Cr3Fe3N2 (P312)

This crystal was derived from Cr3N (P6322; itself a constructed crystal) by making a 2 + 2 superlattice of Cr and Fe (0001) planes.

How was it computed?
Structure relaxed by PBEsol in the program VASP. Also run on that structure: mBEEF (VASP). Relaxed separately: the machine-learned potential MACE-MPA-0.

Computing times, on virtual CPUs of a shared AMD EPYC server
Method | k-points | One run
PBEsol (VASP) | 8×8×4 | not given
mBEEF (VASP) | 8×8×4 | not given
r2SCAN (VASP) | 8×8×4 | not given
MACE-MPA-0 | n/a | 1 s on 1 CPU
PBEsol+DMFT (w2dynamics) | 10×10×4 | 19 min on 8 CPUs
One run is the wall time to compute the 16-atom cell from scratch, at fixed geometry with those k-points, plus any analysis of its bands, orbitals and charges, which differs between methods. DMFT's k-points and times are for primitive cells, which can have fewer atoms, and one run covers its bands and all the iterations of its loop.

mBEEF is a meta-GGA that was fitted to molecules, solids and adsorption together. The spins were started parallel, and another order may lie lower.

Where are the atoms?
The crystal is trigonal (P312). Its primitive cell in POSCAR format:
Cr3Fe3N2
1.0
4.5993 0 0
-2.2996 3.9831 0
0 0 8.5205
N Fe Cr
4 6 6
Direct
0.3333 0.6667 0.125
0.3333 0.6667 0.625
0.6667 0.3333 0.371
0.6667 0.3333 0.879
0.0017 0.323 0.0012
0.677 0.9983 0.2488
0.677 0.6787 0.0012
0.0017 0.6787 0.2488
0.3213 0.9983 0.0012
0.3213 0.323 0.2488
0.991 0.3192 0.5034
0.6808 0.009 0.7466
0.6808 0.6717 0.5034
0.991 0.6717 0.7466
0.3283 0.009 0.5034
0.3283 0.3192 0.7466

What is known of its stability?
At 0 K, MACE-MPA-0 finds no imaginary vibration in a supercell of 64 atoms.

What does the calculation predict?
Property | Method and value
Formation energy (eV/atom) | PBEsol gives −0.263, MACE-MPA-0 gives −0.155
Spin moment per atom (μB) | PBEsol gives 0.71, mBEEF gives 0.97
Volume per atom (Å³) | PBEsol gives 9.76, MACE-MPA-0 gives 10.00
Bulk modulus (GPa) | MACE-MPA-0 gives 162

It has no band gap in PBEsol, and the states at the Fermi level are mainly Cr d and Fe d. The hybrid HSE06 in the program VASP has no result, as it failed a test of convergence. Dynamical mean-field theory (PBEsol+DMFT in w2dynamics; U = 5.7 eV and J = 0.7 eV on Cr d; U = 7.2 eV and J = 0.82 eV on Fe d; a static U of 6 eV on N p) describes the paramagnet at 600 K. Such results depend on U and J, and some true Mott insulators stay metals. The paramagnet is a metal whose quasiparticles are damped, so its mass enhancement is rough. It has a mass enhancement of 2.3 and unscreened d moments of up to 1.2 μB.